Relaxed structures: amorphous In17Te75Se8

A learned potential made each cell by melting and quenching, and DFT then relaxed it at 0 K.

A cell of the glass, with its volume free (In16Se8Te73), relaxed in r2SCAN+rVV10:
97
Lattice="15.1197 0 0 0 15.1197 0 0 0 15.1197" pbc="T T T"
Te 2.889 12.332 0.041
Te 9.86 1.29 0.264
Te 8.901 4.548 0.487
Te 9.141 7.391 0.598
Te 6.354 12.906 0.787
Te 5.271 4.61 0.87
Te 13.233 9.31 0.924
Te 2.57 5.15 1.507
Te 0.808 9.181 1.597
Te 4.265 0.836 1.889
Te 8.655 13.809 2.015
Te 2.081 14.166 1.986
Te 12.525 13.372 2.053
Te 11.758 0.87 2.31
Te 4.056 9.91 2.295
Te 14.288 5.218 2.447
Te 6.21 6.6 2.701
Te 11.856 6.606 2.736
Te 10.153 4.388 3.058
In 2.766 2.852 3.265
Te 6.699 9.95 3.253
Te 7.591 1.954 3.444
Te 10.039 9.384 3.506
Te 0.055 11.052 3.551
In 3.566 6.475 3.874
Te 0.338 1.704 4.095
In 6.496 4.326 4.4
In 2.574 10.314 4.62
Te 8.677 13.038 4.705
Te 5.735 0.479 4.868
Te 11.134 11.769 4.853
Te 14.762 4.824 5.151
Se 3.999 4.155 5.271
Te 1.85 14.861 5.458
Se 2.436 7.899 5.686
Te 14.441 7.63 5.825
Te 10.572 1.115 5.873
In 9.145 8.356 5.947
Te 6.152 9.01 5.879
Te 8.749 5.396 5.969
Te 12.512 14.221 6.339
Te 3.193 12.029 6.751
Te 11.843 7.231 6.981
Te 5.979 11.765 7.05
Te 14.086 10.943 7.313
Te 6.412 1.564 7.36
Te 2.579 1.141 7.828
Te 9.402 10.414 7.962
Te 10.904 2.621 8.08
Te 0.402 2.891 8.052
In 0.368 7.267 8.459
Te 2.099 5.036 8.639
Te 7.834 5.509 8.613
In 12.174 9.492 8.836
Te 6.063 14.373 8.751
Te 5.44 8.183 9.047
Te 8.98 14.075 9.003
Te 12.012 13.934 9.179
Te 14.755 14.76 9.33
In 0.447 11.837 9.498
Te 10.244 6.272 9.796
Se 1.632 9.185 9.78
Te 8.994 1.552 9.884
In 7.762 9.437 10.044
Se 13.511 7.479 10.199
Te 3.006 12.799 10.376
Te 13.493 3.388 10.475
In 4.133 10.165 10.504
Te 5.189 3.908 10.707
Te 3.966 1.522 11.075
Se 11.108 10.357 11.195
Te 0.965 4.652 11.547
Te 6.78 11.656 11.498
Te 8.448 7.279 11.878
In 0.012 8.703 11.916
Te 11.363 4.317 12.038
Se 11.213 14.385 11.99
Te 0.44 0.558 12.064
Se 14.645 11.39 12.053
Te 3.631 5.784 12.337
Te 7.366 3.54 12.666
In 1.538 13.097 12.855
In 12.078 12.14 12.971
In 10.61 8.661 13.228
Te 3.952 9.794 13.323
In 13.055 0.418 13.408
Te 6.824 0.991 13.428
Te 2.011 7.865 13.83
Te 13.139 7.498 13.931
Te 4.007 1.471 14.023
In 7.494 11.014 14.144
Te 15.07 4.168 14.172
Te 6.741 8.218 14.436
Te 12.234 2.923 14.468
Te 0.957 1.684 14.941
Te 10.246 10.977 14.912
Se 13.779 13.376 14.856

A cell of the glass, with its volume free (In18Se8Te77), relaxed in r2SCAN+rVV10:
103
Lattice="15.4629 0 0 0 15.4629 0 0 0 15.4629" pbc="T T T"
Te 9.845 3.234 0.118
In 9.563 0.405 0.319
Te 5.449 13.233 0.842
Te 13.076 10.635 1.131
Te 3.682 3.965 1.26
Te 1.508 9.15 1.332
Te 7.457 5.663 1.529
Te 13.348 1.312 1.631
Te 5.724 1.717 1.709
In 1.152 3.018 2.013
Te 6.871 10.971 1.954
Te 11.541 14.653 1.97
Se 7.491 15.1 1.954
Te 4.295 8.687 2.271
Te 15.151 11.719 2.603
Te 12.621 8.314 2.715
Se 1.606 0.488 2.751
In 15.361 7.372 3.028
Te 11.085 5.312 3.189
Te 8.79 8.831 3.287
Te 8.845 3.633 3.456
Te 3.363 6.237 3.504
In 12.907 3.216 3.68
Te 6.546 7.159 3.697
In 4.253 0.619 3.895
Te 15.437 4.566 4.079
Te 9.877 12.564 4.085
Te 3.637 13.249 4.113
Se 14.072 13.515 4.115
Te 7.303 0.501 4.91
Te 0.754 0.679 5.221
Te 6.019 11.811 5.219
In 12.374 12.049 5.375
Te 5.631 4.06 5.529
Te 0.205 8.665 5.62
Te 12.652 9.215 5.597
Te 8.829 10.418 5.599
Te 3.015 8.025 5.68
Te 11.918 1.67 5.799
Te 3.114 2.383 5.799
In 9.665 3.325 6.345
Te 1.856 13.477 6.331
Te 10.713 6.058 6.371
Te 9.319 14.35 6.737
Te 7.015 2.182 7.155
Te 13.646 5.325 7.343
Te 3.166 10.966 7.416
Te 5.82 5.967 7.595
Te 5.642 12.302 7.908
Te 11.791 13.266 7.945
In 3.021 6.446 8.042
Te 14.791 0.856 8.26
Te 0.958 4.511 8.336
Se 13.437 9.508 8.266
Te 15.223 12.791 8.646
In 12.936 2.858 8.718
Te 4.026 0.129 8.825
Te 8.886 0.339 9.127
Te 10.125 6.717 9.12
Te 10.144 2.854 9.323
In 12.905 7.199 9.408
Te 9.082 9.521 9.436
In 11.558 10.855 9.429
Te 1.434 10.656 9.547
Te 5.844 8.468 9.878
Te 3.135 8.093 10.336
Te 3.958 2.363 10.401
Te 8.214 12.145 10.745
Te 3.905 13.478 10.7
Te 0.571 1.094 10.795
Te 6.516 5.852 10.93
In 0.286 4.993 11.095
In 14.815 14.05 11.114
Te 6.596 2.737 11.29
Te 12.077 14.844 11.334
Se 13.753 3.26 11.465
Te 14.61 7.489 11.557
Te 12.205 10.745 12.204
Te 11.957 5.045 12.308
Te 10.15 8.717 12.495
Te 2.692 5.042 12.573
In 10.29 12.896 12.644
Se 5.135 15.052 12.634
Te 6.353 11.103 12.709
Te 10.123 3.023 12.828
Te 8.07 6.336 13.196
Te 0.092 12.419 13.265
Se 8.875 15.317 13.251
In 2.744 13.858 13.438
Te 12.723 0.435 13.841
Te 6.085 2.03 13.985
In 7.083 13.554 13.982
In 3.321 2.761 14.11
Te 1.422 0.749 14.169
Te 1.992 7.139 14.664
Te 3.751 11.512 14.74
Te 6.239 7.527 14.956
In 8.161 9.933 14.952
Se 9.45 12.278 15.056
Te 14.948 3.57 15.203
Te 13.741 13.626 15.189
Te 10.518 8.257 15.253
Te 14.876 6.291 15.415

A cell of the glass, with its volume free (In16Se8Te73), relaxed in r2SCAN+rVV10:
97
Lattice="15.1423 0 0 0 15.1423 0 0 0 15.1423" pbc="T T T"
Se 5.465 10.349 0.189
Te 11.157 7.633 0.597
Te 4.831 4.881 1.117
Te 0.935 12.579 1.149
Se 2.436 1.995 1.165
In 0.281 3.477 1.473
In 6.46 12.32 1.474
Te 4.771 14.574 1.514
Te 13.503 1.282 1.723
Te 10.69 3.957 1.655
Te 3.006 6.881 1.792
In 8.945 6.358 1.957
In 0.941 0.035 2.159
In 4.957 8.861 2.199
Te 10.531 12.767 2.203
Te 13.3 6.652 2.418
Te 9.198 1.696 2.578
Te 9.125 10.128 2.734
Te 6.371 4.607 3.559
Te 7.268 7.987 3.637
Te 14.031 12.575 3.824
Se 5.562 2.182 3.898
In 2.96 2.505 3.878
Se 0.895 4.31 3.872
Te 8.847 14.214 4.104
Te 1.166 9.143 4.315
Te 7.121 11.811 4.255
Te 13.429 8.58 4.433
Te 12.804 1.2 4.466
Te 11.852 4.304 4.52
Te 3.99 10.253 4.548
Se 1.663 0.307 4.659
Te 10.22 6.584 4.845
Te 11.748 11.774 5.16
In 0.033 2.345 5.604
Te 4.969 13.604 5.588
Te 0.555 11.488 5.711
Te 10.191 2.678 6.169
Te 6.995 0.118 6.336
Te 8.18 4.682 6.331
Te 3.539 6.245 6.567
Te 5.062 8.669 6.582
Te 14.095 6.408 6.679
Te 2.451 3.265 6.955
Te 11.664 13.745 7.216
Te 9.763 8.435 7.308
Te 14.378 14.434 7.366
Te 6.111 3.216 7.757
In 1.39 7.18 8.139
Te 13.989 3.817 8.183
Te 8.43 13.626 8.178
Te 2.705 0.49 8.348
Se 1.735 9.758 8.308
In 12.283 7.87 8.362
Te 11.299 4.235 8.797
Se 13.272 10.271 8.869
Te 5.452 12.023 8.936
Te 5.596 5.79 8.969
Te 9.731 0.774 9.058
Te 2.284 13.064 9.483
Te 9.059 9.817 9.779
In 3.771 10.02 9.979
Te 14.749 13.651 10.013
Te 5.755 1.043 10.171
Te 3.097 3.913 10.257
Te 1.219 1.791 10.44
Te 7.977 5.073 10.553
In 0.075 9.538 10.567
Se 0.676 6.913 10.698
Te 12.034 6.334 10.766
In 11.564 10.768 10.841
Te 5.205 8.041 11.23
In 9.387 7.417 11.271
Te 8.274 1.245 11.39
Te 6.506 12.084 11.492
Te 11.397 13.345 11.877
Te 1.936 10.922 12.207
Te 5.24 14.402 12.315
In 2.811 7.047 12.404
Te 14.412 3.583 12.586
Te 12.938 9.063 12.69
Te 2.192 0.241 12.798
Te 3.484 4.409 12.971
In 7.677 4.413 13.315
Te 10.967 1.579 13.418
Te 14.622 1.044 13.62
Te 13.467 12.995 13.725
Te 8.971 8.58 13.809
Te 10.543 4.287 13.856
Te 1.93 8.961 14.228
Te 6.416 2.188 14.329
Te 14.635 5.37 14.765
Te 6.984 6.739 14.829
Te 3.211 13.292 14.773
Te 12.582 10.673 14.943
In 8.758 0.818 15.067
Te 8.784 13.106 15.07

A cell of the glass, with its volume free (In18Se8Te77), relaxed in r2SCAN+rVV10:
103
Lattice="15.3682 0 0 0 15.3682 0 0 0 15.3682" pbc="T T T"
Te 3.355 0.426 0.135
Te 4.789 13.361 0.343
Te 14.227 12.57 0.664
Te 0.428 10.227 0.971
Te 7.031 6.291 1.089
Te 9.603 1.7 1.175
Te 6.874 3.516 1.284
Te 2.399 7.77 1.439
Te 13.942 8.181 1.384
Te 11.18 14.713 1.37
Te 11.306 10.521 1.53
Te 8.994 12.785 1.726
Te 3.431 3.703 2.134
Te 11.405 6.201 2.063
Te 7.18 14.913 2.415
Te 4.311 9.654 2.457
Te 0.753 4.392 2.805
Te 9.936 8.459 2.828
Te 2.835 0.436 2.977
Se 13.959 0.778 3.216
Te 7.139 10.849 3.172
Te 2.149 13.177 3.562
Te 10.206 2.574 3.99
In 7.402 3.459 4.064
Te 4.565 5.365 4.082
Se 12.644 12.531 4.114
Te 5.96 13.109 4.2
In 14.921 13.887 4.187
In 1.786 6.857 4.282
In 11.542 15.168 4.322
Te 12.942 5.724 4.35
Te 14.409 8.066 4.483
In 0.211 2.297 4.642
Te 8.455 6.028 5.022
Te 3.382 9.245 5.207
Se 5.916 1.758 5.335
Te 5.988 7.775 5.53
Te 9.255 14.376 5.891
Se 2.257 1.691 6.308
In 4.003 3.738 6.339
In 12.658 11.483 6.531
Te 13.903 3.24 6.806
Te 3.688 14.07 6.786
Te 1.579 5.635 6.897
Te 0.003 10.817 6.869
Te 15.065 14.476 6.971
Te 9.823 2.627 7.065
Te 12.721 0.52 7.219
Te 5.451 12.028 7.16
Te 11.16 9.148 7.338
Te 9.735 5.368 7.399
Te 8.713 10.507 7.382
In 6.992 2.295 7.7
Te 10.944 13.399 7.875
Te 7.011 8.46 8.046
Te 2.849 7.859 8.101
Se 5.504 4.311 8.335
In 0.684 2.292 8.38
In 0.391 9.012 8.986
Te 4.345 0.113 9.173
Te 7.06 0.024 9.309
Te 4.131 10.632 9.318
Te 13.685 7.183 9.371
Te 13.696 11.982 9.727
Te 2.05 12.365 9.754
Te 2.015 4.039 10.156
Te 0.19 0.23 10.368
In 12.003 9.531 10.38
Te 12.747 3.695 10.639
Te 10.469 0.262 10.688
Te 8.055 4.162 10.75
Se 10.056 7.548 10.924
Te 9.521 11.035 11.108
In 15.111 5.491 11.218
In 13.124 1.038 11.734
Te 6.069 12.12 11.661
In 10.597 5.075 11.84
Te 6.159 6.433 11.814
Te 0.684 9.77 11.778
In 3.652 13.485 11.794
In 1.899 1.821 11.966
Te 13.049 13.094 12.201
Te 1.768 7.363 12.515
Te 9.844 13.416 12.49
Se 4.107 0.573 12.57
Te 7.367 2.397 12.789
Te 13.256 10.002 13.081
In 8.516 7.361 13.175
Te 9.872 1.5 13.311
Te 3.996 4.547 13.28
Te 4.831 8.621 13.361
Te 0.215 13.286 13.724
Te 7.118 13.692 13.676
Te 12.778 7.41 14.072
Te 14.945 5.227 14.177
Te 10.417 10.48 14.198
Te 2.932 11.982 14.239
Se 9.875 5.434 14.301
Te 13.89 1.055 14.462
Te 1.732 3.125 14.474
Te 7.313 9.479 14.539
Te 12.813 3.522 15.03
In 4.483 6.472 15.288

A cell of the glass, with its volume free (In16Se8Te73), relaxed in r2SCAN+rVV10:
97
Lattice="15.0291 0 0 0 15.0291 0 0 0 15.0291" pbc="T T T"
Te 13.447 12.138 0.05
Te 11.771 4.164 0.143
Te 3.216 4.273 0.222
Te 13.093 9.332 0.199
Te 7.532 13.327 0.319
Te 6.524 2.485 0.548
Te 0.971 2.499 0.608
Te 1.22 14.51 0.921
Te 7.211 5.337 1.221
Te 1.604 6.435 1.344
Se 9.852 11.571 1.567
Te 1.07 11.652 1.61
In 10.521 8.947 1.881
Te 11.012 0.583 2.06
In 4.099 14.284 2.091
In 11.969 12.969 2.311
Te 3.973 7.579 2.528
Te 3.694 11.599 2.854
Te 7.035 14.012 2.965
Te 11.021 6.264 3.093
Te 7.727 8.754 3.123
Te 14.967 8.433 3.31
Te 13.627 2.393 3.352
In 0.534 0.217 3.648
Te 3.107 1.533 3.562
Te 5.399 5.301 3.724
In 8.154 11.483 3.809
Te 9.583 3.333 4.135
In 13.471 6.338 4.532
Te 0.357 4.227 4.588
Te 13.672 13.311 4.575
Te 10.04 0.603 4.687
Te 11.553 9.766 4.886
Te 6.561 2.62 5.03
Te 2.086 7.897 5.002
In 9.454 7.757 5.22
Te 10.29 12.083 5.653
Te 2.692 12.425 5.703
In 12.81 0.935 5.752
Te 4.037 1.831 6.264
Te 4.961 13.869 6.34
Te 4.069 5.718 6.389
Te 6.713 11.421 6.523
Se 0.463 0.772 6.624
Te 4.847 9.378 6.567
In 8.498 3.9 6.82
Te 14.616 10.839 6.951
Se 12.366 3.142 7.184
Te 13.035 6.96 7.267
In 14.983 3.28 7.413
Te 7.284 8.248 7.458
Te 10.031 6.209 7.552
Te 0.567 8.244 7.576
Se 9.304 1.78 8.161
Te 6.192 5.512 8.172
Te 1.424 12.318 8.44
Te 1.664 5.178 8.624
Te 12.012 14.298 8.606
Te 10.898 10.031 8.754
Te 5.109 2.754 9.092
In 14.832 14.713 9.083
Te 7.335 12.928 9.405
In 11.791 2.107 9.7
Se 14.539 2.162 10.025
In 7.584 1.824 10.082
Te 4.583 11.072 10.086
Te 14.634 5.849 10.417
In 11.858 12.161 10.415
Te 12.429 8.467 10.508
In 8.671 10.676 10.453
Te 3.486 0.342 10.583
Te 2.237 9.66 10.873
Te 11.088 4.589 10.975
Te 7.37 8.361 11.225
Te 3.526 7.203 11.272
Se 14.179 11.449 11.341
Te 7.864 14.577 11.654
Te 8.585 3.945 11.871
Te 5.24 4.258 11.931
Te 14.725 13.901 12.015
Se 11.187 0.808 12.191
Te 2.425 13.499 12.371
Se 10.184 11.68 12.457
Te 1.32 6.183 12.588
Te 3.308 2.277 12.734
Te 5.411 11.805 12.683
Te 0.314 2.361 12.825
In 11.327 9.304 12.957
Te 7.571 9.312 13.835
Te 1.624 10.489 13.857
Te 12.685 1.715 14.027
Te 8.771 1.955 14.055
Te 5.462 6.103 14.167
Te 4.255 9.882 14.318
Te 9.641 7.51 14.407
Te 13.72 6.025 14.631
Te 5.329 14.93 14.599

A cell of the glass, with its volume free (In18Se8Te77), relaxed in r2SCAN+rVV10:
103
Lattice="15.4585 0 0 0 15.4585 0 0 0 15.4585" pbc="T T T"
Te 14.233 3.811 0.191
Te 11.353 13.569 0.16
In 10.746 1.671 0.366
Te 13.474 1.119 0.696
Te 11.719 7.639 0.903
Te 8.249 8.251 1.035
Te 9.281 10.827 0.967
Se 4.185 7.623 1.415
Te 5.244 11.542 1.425
Te 0.209 10.042 1.548
Te 14.404 6.085 2.326
Te 1.149 12.983 2.423
Te 2.237 0.394 2.454
Te 11.678 9.967 2.454
Te 9.271 0.837 2.65
In 6.132 9.042 2.577
In 2.285 8.726 2.916
In 11.277 14.251 2.872
Te 9.739 5.339 3.204
Te 8.008 12.359 3.312
Te 1.372 6.128 3.741
Te 5.843 1.83 3.81
Te 13.556 0.178 3.853
Te 4.663 14.772 3.981
Te 6.974 5.539 4.075
Te 14.356 9.317 4.062
Te 3.465 11.117 4.138
In 10.286 2.802 4.427
Te 1.315 1.963 4.582
Te 10.541 12.209 4.635
Te 13.062 2.992 4.792
Te 14.057 11.947 5.128
Te 5.35 9.28 5.233
Te 10.75 6.957 5.351
In 3.822 2.697 5.545
Te 4.157 5.552 5.496
Te 6.848 13.695 5.726
Te 13.222 5.694 6.079
Se 8.757 2.993 6.517
Te 13.334 14.742 6.539
In 7.135 0.937 6.594
In 8.067 6.39 6.632
Te 8.353 9.437 6.576
Te 10.616 14.353 6.926
Te 2.013 9.318 7.016
Te 0.842 4.783 7.215
Se 1.162 14.572 7.523
Te 11.022 9.232 7.556
Se 4.806 1.704 7.807
Te 14.152 11.214 7.827
Te 5.378 5.863 7.964
In 1.544 12.035 8.063
Se 4.326 12.399 8.167
Te 15.14 8.48 8.519
In 3.563 14.921 8.485
Te 15.045 2.721 8.621
In 12.816 4.5 8.703
In 3.624 7.947 8.904
Te 7.031 9.457 9.052
Te 10.139 3.389 9.25
Se 8.949 5.949 9.18
Te 7.626 12.3 9.434
Te 7.885 0.086 9.453
Te 10.613 0.351 9.48
Te 1.36 6.248 9.642
In 10.64 7.839 10.036
Te 14.572 15.197 10.094
Te 13.17 6.672 10.46
Te 11.467 11.419 10.629
In 4.065 11.548 10.666
Te 1.237 11.499 10.839
Se 4.663 9.015 11.062
Te 6.025 3.218 11.345
Te 3.827 15.44 11.258
Te 6.329 5.916 11.555
In 1.309 14.243 11.589
Te 9.037 12.203 11.764
Te 1.389 2.886 11.941
Te 10.667 3.679 12.086
Te 13.277 12.48 12.415
Te 13.331 0.514 12.488
Te 14.136 3.234 12.457
Te 0.946 8.002 12.519
Se 9.773 8.3 12.454
In 8.978 5.891 12.73
Te 5.014 13.052 12.8
Te 3.687 6.381 13.033
Te 9.326 0.711 13.523
In 7.076 2.484 13.847
Te 13.284 8.11 14.118
Te 1.695 10.36 14.181
Te 6.274 10.72 14.25
Te 0.381 14.569 14.213
Te 2.369 2.327 14.441
In 4.125 8.928 14.571
Te 12.797 11.201 14.848
Te 0.107 6.742 15.077
Te 5.563 0.55 15.177
Te 7.902 14.418 15.227
Te 8.125 4.768 15.252
Te 3.274 4.852 15.326
Te 11.05 4.427 15.379
Te 2.551 13.158 15.423
